Relaxed structures: P4/mmm TiAl(001) on Fm-3m BaSe(100)

13 cells of TiAl(001) on 5 of BaSe(100), with [2-30] along [01-3]; the film is strained by +3.3% and +3.3% in the plane and −3.4% along its normal. The learned potential PET-MAD placed the film on the substrate, for up to three pairs of terminations. DFT then relaxed up to 6 Å on each side of the interface, with the rest of the substrate held and the rest of the film rigid, and the same atoms of each slab alone.

The interface (39 Al, 30 Ba, 30 Se and 39 Ti atoms), relaxed in r2SCAN+rVV10:
138
Lattice="4.6734 9.3468 0 -9.3468 4.6734 0 0 0 43.2" pbc="T T F"
Se 0.002 0.005 7.127
Ba -2.334 2.34 7.149
Se -4.672 4.679 7.127
Se 0.002 4.679 7.127
Ba -7.008 7.014 7.149
Ba -2.334 7.014 7.149
Ba 2.339 7.014 7.149
Se -4.672 9.352 7.127
Se 0.002 9.352 7.127
Ba -2.334 11.687 7.149
Ba 0.003 0.005 10.379
Se -2.335 2.343 10.384
Ba -4.67 4.679 10.379
Ba 0.003 4.679 10.379
Se -7.008 7.017 10.384
Se -2.335 7.017 10.384
Se 2.338 7.017 10.384
Ba -4.67 9.352 10.379
Ba 0.003 9.352 10.379
Se -2.335 11.69 10.384
Se 0 0 13.7
Ba -2.337 2.337 13.7
Se -4.673 4.673 13.7
Se 0 4.673 13.7
Ba -7.01 7.01 13.7
Ba -2.337 7.01 13.7
Ba 2.337 7.01 13.7
Se -4.673 9.347 13.7
Se 0 9.347 13.7
Ba -2.337 11.684 13.7
Ba 0 0 17.004
Se -2.337 2.337 17.004
Ba -4.673 4.673 17.004
Ba 0 4.673 17.004
Se -7.01 7.01 17.004
Se -2.337 7.01 17.004
Se 2.337 7.01 17.004
Ba -4.673 9.347 17.004
Ba 0 9.347 17.004
Se -2.337 11.684 17.004
Ba -7.042 6.99 20.223
Ba -2.342 7.041 20.179
Ba 2.365 7.014 20.192
Se -0.029 0.02 20.297
Ba -2.351 2.37 20.343
Se -4.668 4.728 20.348
Se 0.008 4.708 20.26
Se -4.709 9.319 20.328
Se 0.018 9.318 20.284
Ba -2.345 11.706 20.317
Ba -0.088 4.849 23.438
Ba 0.115 9.667 23.487
Se -2.421 11.728 23.532
Ba -4.463 9.208 23.593
Ba 4.471 9.204 23.562
Ba -4.797 4.65 23.662
Se -2.255 2.504 23.953
Se 2.45 6.547 24.666
Se -7.737 7.059 24.684
Se -1.746 7.391 24.724
Ti -2.425 11.94 26.25
Ti -0.634 2.952 26.397
Ti 1.903 4.422 26.511
Ti 0.417 6.961 26.507
Ti 1.528 10.912 26.484
Ti -8.469 5.177 26.637
Ti -2.124 5.529 26.596
Ti 2.933 8.392 26.634
Ti -1.051 9.412 26.622
Ti -4.999 10.573 26.645
Ti -5.985 6.589 26.657
Ti -3.564 7.999 26.7
Ti -4.614 4.071 26.778
Al -1.172 1.051 28.416
Al -2.556 3.498 28.431
Al -0.091 4.947 28.402
Al 0.95 8.931 28.433
Al -2.98 10.053 28.445
Al -0.507 11.398 28.438
Al -4.373 12.524 28.433
Al -6.601 4.564 28.479
Al -4.043 6.048 28.523
Al 2.368 6.402 28.464
Al -8.03 7.166 28.459
Al -1.532 7.468 28.485
Al -5.54 8.594 28.487
Ti -0.645 2.99 30.418
Ti -4.6 4.042 30.378
Ti 1.851 4.438 30.412
Ti -8.557 5.146 30.377
Ti -2.061 5.486 30.4
Ti -6.046 6.592 30.415
Ti 0.431 6.943 30.414
Ti -3.527 8.036 30.407
Ti 2.939 8.401 30.381
Ti -1.01 9.471 30.385
Ti -4.959 10.569 30.384
Ti 1.524 10.901 30.39
Ti -2.449 11.973 30.459
Al -1.187 1.016 32.378
Al -2.624 3.533 32.378
Al -6.579 4.611 32.378
Al -0.108 4.971 32.378
Al -4.062 6.049 32.378
Al 2.408 6.409 32.378
Al -8.017 7.128 32.378
Al -1.546 7.487 32.378
Al -5.5 8.566 32.378
Al 0.97 8.925 32.378
Al -2.984 10.004 32.378
Al -0.468 11.442 32.378
Al -4.422 12.52 32.378
Ti -0.648 2.991 34.338
Ti -4.603 4.07 34.338
Ti 1.868 4.429 34.338
Ti -8.557 5.148 34.338
Ti -2.086 5.508 34.338
Ti -6.041 6.586 34.338
Ti 0.43 6.946 34.338
Ti -3.524 8.024 34.338
Ti 2.947 8.384 34.338
Ti -1.008 9.462 34.338
Ti -4.962 10.541 34.338
Ti 1.509 10.9 34.338
Ti -2.446 11.979 34.338
Al -1.188 1.014 36.156
Al -2.626 3.531 36.156
Al -6.58 4.609 36.156
Al -0.109 4.969 36.156
Al -4.063 6.047 36.156
Al 2.408 6.407 36.156
Al -8.018 7.126 36.156
Al -1.547 7.485 36.156
Al -5.501 8.564 36.156
Al 0.97 8.923 36.156
Al -2.985 10.002 36.156
Al -0.468 11.44 36.156
Al -4.423 12.518 36.156

The strained slab of P4/mmm TiAl(001) alone (39 Al and 39 Ti atoms), relaxed in r2SCAN+rVV10:
78
Lattice="4.6734 9.3468 0 -9.3468 4.6734 0 0 0 23.04" pbc="T T F"
Ti -0.655 3.009 6.695
Ti -4.608 4.086 6.696
Ti 1.862 4.446 6.695
Ti -8.563 5.164 6.696
Ti -2.092 5.524 6.695
Ti -6.047 6.603 6.696
Ti 0.424 6.962 6.695
Ti -3.531 8.042 6.696
Ti 2.941 8.4 6.696
Ti -1.015 9.48 6.696
Ti -4.968 10.557 6.696
Ti 1.502 10.918 6.695
Ti -2.452 11.994 6.696
Al -1.194 1.031 8.554
Al -2.631 3.547 8.554
Al -6.586 4.625 8.554
Al -0.115 4.985 8.554
Al -4.069 6.064 8.554
Al 2.401 6.423 8.554
Al -8.024 7.142 8.554
Al -1.553 7.502 8.554
Al -5.508 8.58 8.554
Al 0.963 8.94 8.554
Al -2.991 10.018 8.555
Al -0.475 11.456 8.555
Al -4.429 12.534 8.555
Ti -0.654 3.008 10.525
Ti -4.609 4.087 10.526
Ti 1.862 4.446 10.526
Ti -8.563 5.165 10.525
Ti -2.092 5.524 10.525
Ti -6.047 6.603 10.525
Ti 0.424 6.962 10.525
Ti -3.53 8.041 10.526
Ti 2.94 8.401 10.525
Ti -1.014 9.479 10.526
Ti -4.969 10.557 10.526
Ti 1.503 10.917 10.525
Ti -2.452 11.995 10.526
Al -1.194 1.031 12.488
Al -2.631 3.547 12.488
Al -6.586 4.626 12.488
Al -0.115 4.985 12.488
Al -4.069 6.064 12.488
Al 2.401 6.423 12.488
Al -8.024 7.142 12.488
Al -1.553 7.502 12.488
Al -5.508 8.58 12.488
Al 0.963 8.94 12.488
Al -2.991 10.018 12.488
Al -0.475 11.456 12.488
Al -4.429 12.535 12.488
Ti -0.655 3.006 14.447
Ti -4.61 4.085 14.447
Ti 1.861 4.444 14.447
Ti -8.564 5.163 14.447
Ti -2.093 5.522 14.447
Ti -6.048 6.601 14.447
Ti 0.423 6.96 14.447
Ti -3.531 8.039 14.447
Ti 2.94 8.399 14.447
Ti -1.015 9.477 14.447
Ti -4.969 10.555 14.447
Ti 1.502 10.915 14.447
Ti -2.453 11.993 14.447
Al -1.194 1.029 16.266
Al -2.632 3.545 16.266
Al -6.587 4.624 16.266
Al -0.116 4.983 16.266
Al -4.07 6.062 16.266
Al 2.401 6.421 16.266
Al -8.025 7.14 16.266
Al -1.554 7.5 16.266
Al -5.508 8.578 16.266
Al 0.963 8.938 16.266
Al -2.992 10.016 16.266
Al -0.476 11.454 16.266
Al -4.43 12.533 16.266

The interface (39 Al, 30 Ba, 30 Se and 39 Ti atoms), relaxed in r2SCAN+rVV10:
138
Lattice="4.6734 9.3468 0 -9.3468 4.6734 0 0 0 43.2" pbc="T T F"
Se 0.002 0.005 7.116
Ba -2.334 2.34 7.138
Se -4.672 4.679 7.116
Se 0.002 4.679 7.116
Ba -7.008 7.014 7.138
Ba -2.334 7.014 7.138
Ba 2.339 7.014 7.138
Se -4.672 9.352 7.116
Se 0.002 9.352 7.116
Ba -2.334 11.687 7.138
Ba 0.003 0.005 10.368
Se -2.335 2.343 10.374
Ba -4.67 4.679 10.368
Ba 0.003 4.679 10.368
Se -7.008 7.017 10.374
Se -2.335 7.017 10.374
Se 2.338 7.017 10.374
Ba -4.67 9.352 10.368
Ba 0.003 9.352 10.368
Se -2.335 11.69 10.374
Se 0 0 13.689
Ba -2.337 2.337 13.689
Se -4.673 4.673 13.689
Se 0 4.673 13.689
Ba -7.01 7.01 13.689
Ba -2.337 7.01 13.689
Ba 2.337 7.01 13.689
Se -4.673 9.347 13.689
Se 0 9.347 13.689
Ba -2.337 11.684 13.689
Ba 0 0 16.993
Se -2.337 2.337 16.993
Ba -4.673 4.673 16.993
Ba 0 4.673 16.993
Se -7.01 7.01 16.993
Se -2.337 7.01 16.993
Se 2.337 7.01 16.993
Ba -4.673 9.347 16.993
Ba 0 9.347 16.993
Se -2.337 11.684 16.993
Ba -7.007 7.005 20.242
Se 0.004 9.341 20.25
Ba -2.319 2.319 20.32
Se -4.635 4.659 20.288
Se -0.032 4.678 20.288
Ba -2.348 7.017 20.319
Ba 2.328 6.99 20.32
Se -4.66 9.377 20.287
Ba -2.321 11.693 20.32
Se -4.679 13.98 20.288
Se -7.003 7.003 23.393
Ba 0.007 9.336 23.446
Ba 0.039 4.597 23.554
Ba -9.273 4.699 23.557
Ba -4.7 4.728 23.556
Ba -4.731 9.306 23.553
Se -2.317 2.202 23.742
Se 2.221 6.985 23.742
Se -2.343 7.123 23.742
Se -2.205 11.684 23.742
Al -2.164 1.468 26.391
Al 1.508 6.827 26.388
Al -2.482 7.828 26.387
Al -1.48 11.818 26.39
Al 0.412 2.825 26.622
Al -3.532 3.96 26.646
Al -7.51 5.045 26.623
Al -1.112 5.334 26.648
Al -5.058 6.47 26.626
Al 4.002 8.194 26.645
Al -6.481 8.923 26.624
Al -3.972 10.447 26.648
Al 0.015 9.322 26.675
Ti -0.52 7.327 28.33
Ti 2.009 8.786 28.33
Ti -1.979 9.856 28.33
Ti 0.55 11.315 28.331
Ti -0.185 0.881 28.362
Ti -1.598 3.354 28.403
Ti -5.565 4.448 28.363
Ti 0.921 4.846 28.361
Ti -3.046 5.941 28.402
Ti -4.459 8.415 28.362
Ti -5.953 10.934 28.402
Ti -3.366 12.383 28.404
Ti -6.997 6.984 28.457
Al -2.154 1.4 30.365
Al 0.366 2.853 30.377
Al -3.585 3.926 30.364
Al -7.538 5 30.377
Al -1.059 5.369 30.364
Al -5.011 6.442 30.377
Al 1.441 6.816 30.364
Al -2.49 7.895 30.364
Al 3.966 8.248 30.364
Al -6.453 8.97 30.377
Al 0.015 9.321 30.35
Al -3.938 10.395 30.364
Al -1.411 11.825 30.365
Ti -0.165 0.873 32.309
Ti -1.603 3.39 32.309
Ti -5.558 4.468 32.309
Ti 0.913 4.828 32.309
Ti -3.041 5.906 32.309
Ti -6.996 6.985 32.309
Ti -0.525 7.344 32.309
Ti -4.479 8.423 32.309
Ti 1.992 8.782 32.309
Ti -1.963 9.861 32.309
Ti -5.917 10.939 32.309
Ti 0.554 11.298 32.309
Ti -3.401 12.377 32.309
Al -2.141 1.415 34.261
Al 0.375 2.853 34.261
Al -3.579 3.932 34.261
Al -7.534 5.01 34.261
Al -1.063 5.37 34.261
Al -5.017 6.448 34.261
Al 1.454 6.808 34.261
Al -2.501 7.886 34.261
Al 3.97 8.246 34.261
Al -6.455 8.965 34.261
Al 0.016 9.324 34.261
Al -3.939 10.403 34.261
Al -1.422 11.841 34.261
Ti -0.167 0.873 36.101
Ti -1.605 3.389 36.101
Ti -5.559 4.468 36.101
Ti 0.912 4.827 36.101
Ti -3.043 5.905 36.101
Ti -6.997 6.984 36.101
Ti -0.526 7.343 36.101
Ti -4.481 8.422 36.101
Ti 1.99 8.781 36.101
Ti -1.964 9.86 36.101
Ti -5.919 10.938 36.101
Ti 0.552 11.298 36.101
Ti -3.402 12.376 36.101

The strained slab of P4/mmm TiAl(001) alone (39 Al and 39 Ti atoms), relaxed in r2SCAN+rVV10:
78
Lattice="4.6734 9.3468 0 -9.3468 4.6734 0 0 0 23.04" pbc="T T F"
Al -2.138 1.407 6.683
Al 0.378 2.845 6.683
Al -3.576 3.924 6.683
Al -7.53 5.002 6.683
Al -1.06 5.362 6.683
Al -5.014 6.44 6.683
Al 1.457 6.8 6.683
Al -2.497 7.878 6.683
Al 3.973 8.238 6.683
Al -6.452 8.957 6.683
Al 0.019 9.316 6.683
Al -3.936 10.394 6.683
Al -1.419 11.832 6.683
Ti -0.161 0.868 8.497
Ti -1.599 3.384 8.497
Ti -5.553 4.463 8.497
Ti 0.918 4.822 8.497
Ti -3.037 5.901 8.497
Ti -6.991 6.979 8.497
Ti -0.52 7.339 8.497
Ti -4.475 8.417 8.497
Ti 1.996 8.777 8.497
Ti -1.958 9.855 8.497
Ti -5.913 10.934 8.497
Ti 0.558 11.293 8.497
Ti -3.396 12.372 8.497
Al -2.138 1.407 10.511
Al 0.378 2.845 10.511
Al -3.576 3.924 10.511
Al -7.53 5.002 10.511
Al -1.06 5.362 10.511
Al -5.014 6.44 10.511
Al 1.457 6.8 10.511
Al -2.498 7.878 10.511
Al 3.973 8.238 10.511
Al -6.452 8.956 10.511
Al 0.019 9.316 10.511
Al -3.936 10.395 10.511
Al -1.419 11.832 10.511
Ti -0.161 0.868 12.474
Ti -1.599 3.384 12.474
Ti -5.553 4.463 12.474
Ti 0.918 4.822 12.474
Ti -3.037 5.901 12.474
Ti -6.991 6.979 12.474
Ti -0.52 7.339 12.474
Ti -4.475 8.417 12.474
Ti 1.996 8.777 12.474
Ti -1.958 9.855 12.474
Ti -5.913 10.934 12.474
Ti 0.558 11.293 12.474
Ti -3.396 12.372 12.474
Al -2.137 1.41 14.427
Al 0.38 2.848 14.427
Al -3.575 3.927 14.427
Al -7.529 5.005 14.427
Al -1.058 5.365 14.427
Al -5.013 6.443 14.427
Al 1.458 6.803 14.427
Al -2.496 7.881 14.427
Al 3.975 8.241 14.427
Al -6.451 8.96 14.427
Al 0.02 9.319 14.427
Al -3.934 10.398 14.427
Al -1.418 11.835 14.427
Ti -0.162 0.867 16.266
Ti -1.6 3.384 16.266
Ti -5.555 4.462 16.266
Ti 0.916 4.822 16.266
Ti -3.038 5.9 16.266
Ti -6.993 6.979 16.266
Ti -0.522 7.338 16.266
Ti -4.476 8.417 16.266
Ti 1.995 8.776 16.266
Ti -1.96 9.855 16.266
Ti -5.914 10.933 16.266
Ti 0.557 11.293 16.266
Ti -3.398 12.371 16.266
